Relaxed surfaces of CoRuSbTe3 (P21)

Miller indices refer to the conventional cell with roughly a = 6.3 Å, b = 6.3 Å, c = 6.3 Å, beta = 90.1°. A slab's termination, or an adsorbate's site, needn't be the most stable one. Unless it was free, the lattice is the bulk crystal's, which may come from another functional.

A (001) slab (4 Co, 4 Ru, 4 Sb and 12 Te atoms), relaxed in r2SCAN:
24
Lattice="6.3578 0 0 0 6.365 0 0 0 25.6159" pbc="T T F"
Te 2.297 0.868 7.139
Te 0.872 4.185 7.319
Ru 3.142 3.176 8.108
Co 0.082 6.344 8.272
Te 5.531 2.344 8.775
Sb 3.98 5.584 8.798
Sb 2.302 2.334 10.371
Te 0.77 5.469 10.441
Co 6.302 3.159 11.204
Ru 3.11 6.341 11.193
Te 5.468 0.8 12.025
Te 3.93 3.938 12
Te 2.26 0.756 13.615
Te 0.721 3.983 13.591
Ru 3.08 3.158 14.423
Co 6.245 6.342 14.412
Te 5.419 2.286 15.175
Sb 3.888 5.516 15.245
Sb 2.209 2.402 16.818
Te 0.658 5.526 16.841
Co 6.107 3.162 17.344
Ru 3.047 6.358 17.508
Te 5.318 1.003 18.297
Te 3.893 4.05 18.477

A (001) slab with OH added as an adsorbate (4 Co, 1 H, 1 O, 4 Ru, 4 Sb and 12 Te atoms, net moment 1 μB), relaxed in r2SCAN with the first 12 atoms held:
26
Lattice="6.3578 0 0 0 6.365 0 0 0 25.6159" pbc="T T F"
Te 2.297 0.868 5.889
Te 0.872 4.185 6.069
Ru 3.142 3.176 6.858
Co 0.082 6.344 7.022
Te 5.531 2.344 7.525
Sb 3.98 5.584 7.548
Sb 2.302 2.334 9.121
Te 0.77 5.469 9.191
Ru 3.11 6.341 9.943
Co 6.302 3.159 9.954
Te 5.468 0.8 10.775
Te 3.93 3.938 10.75
Te 2.264 0.757 12.359
Te 0.722 3.98 12.353
Ru 3.09 3.157 13.154
Co 6.249 6.348 13.169
Te 5.445 2.303 13.97
Sb 3.9 5.515 13.976
Sb 2.332 2.351 15.533
Te 0.683 5.546 15.555
Ru 3.063 6.314 16.248
Co 6.236 3.114 16.328
Te 5.347 0.846 17.161
Te 3.849 3.999 17.22
O 0.738 3.467 17.878
H 0.561 2.814 18.568

A (001) slab with OH added as an adsorbate (4 Co, 1 H, 1 O, 4 Ru, 4 Sb and 12 Te atoms, net moment 1 μB), relaxed in r2SCAN with the first 12 atoms held:
26
Lattice="6.3578 0 0 0 6.365 0 0 0 25.6159" pbc="T T F"
Te 2.297 0.868 5.889
Te 0.872 4.185 6.069
Ru 3.142 3.176 6.858
Co 0.082 6.344 7.022
Te 5.531 2.344 7.525
Sb 3.98 5.584 7.548
Sb 2.302 2.334 9.121
Te 0.77 5.469 9.191
Ru 3.11 6.341 9.943
Co 6.302 3.159 9.954
Te 5.468 0.8 10.775
Te 3.93 3.938 10.75
Te 0.722 3.981 12.332
Te 2.268 0.752 12.377
Ru 3.089 3.163 13.162
Co 6.244 6.339 13.155
Te 5.424 2.285 13.901
Sb 3.881 5.528 14.031
Sb 2.238 2.46 15.555
Te 0.63 5.55 15.57
Co 6.142 3.176 16.115
Ru 3.02 0.047 16.446
Te 5.384 1.004 17.121
Te 3.935 4.004 17.257
O 2.089 0.424 18.154
H 2.655 0.331 18.93

A (001) slab with O2H added as an adsorbate (4 Co, 1 H, 2 O, 4 Ru, 4 Sb and 12 Te atoms, net moment 1 μB), relaxed in r2SCAN with the first 12 atoms held:
27
Lattice="6.3578 0 0 0 6.365 0 0 0 25.6159" pbc="T T F"
Te 2.297 0.868 5.889
Te 0.872 4.185 6.069
Ru 3.142 3.176 6.858
Co 0.082 6.344 7.022
Te 5.531 2.344 7.525
Sb 3.98 5.584 7.548
Sb 2.302 2.334 9.121
Te 0.77 5.469 9.191
Ru 3.11 6.341 9.943
Co 6.302 3.159 9.954
Te 5.468 0.8 10.775
Te 3.93 3.938 10.75
Te 0.722 3.982 12.349
Te 2.264 0.761 12.358
Ru 3.085 3.162 13.159
Co 6.251 6.344 13.166
Te 5.444 2.31 13.974
Sb 3.906 5.52 13.967
Sb 2.335 2.348 15.541
Te 0.684 5.536 15.556
Ru 3.076 6.318 16.237
Co 6.244 3.125 16.32
Te 5.363 0.843 17.132
Te 3.891 4.008 17.194
O 0.622 3.186 17.956
O 0.766 4.492 18.548
H 1.479 4.315 19.182

A (001) slab with O2H added as an adsorbate (4 Co, 1 H, 2 O, 4 Ru, 4 Sb and 12 Te atoms, net moment 1 μB), relaxed in r2SCAN with the first 12 atoms held:
27
Lattice="6.3578 0 0 0 6.365 0 0 0 25.6159" pbc="T T F"
Te 2.297 0.868 5.889
Te 0.872 4.185 6.069
Ru 3.142 3.176 6.858
Co 0.082 6.344 7.022
Te 5.531 2.344 7.525
Sb 3.98 5.584 7.548
Sb 2.302 2.334 9.121
Te 0.77 5.469 9.191
Ru 3.11 6.341 9.943
Co 6.302 3.159 9.954
Te 5.468 0.8 10.775
Te 3.93 3.938 10.75
Te 0.717 3.975 12.343
Te 2.268 0.746 12.376
Ru 3.092 3.153 13.145
Co 6.251 6.338 13.163
Te 5.426 2.286 13.907
Sb 3.893 5.531 14.02
Sb 2.282 2.424 15.515
Te 0.693 5.541 15.655
Co 6.232 3.133 16.166
Ru 3.095 0.018 16.545
Te 4.05 4.043 17.074
Te 5.504 0.941 17.258
O 2.208 0.708 18.087
O 2.916 1.61 18.988
H 2.162 2.055 19.404
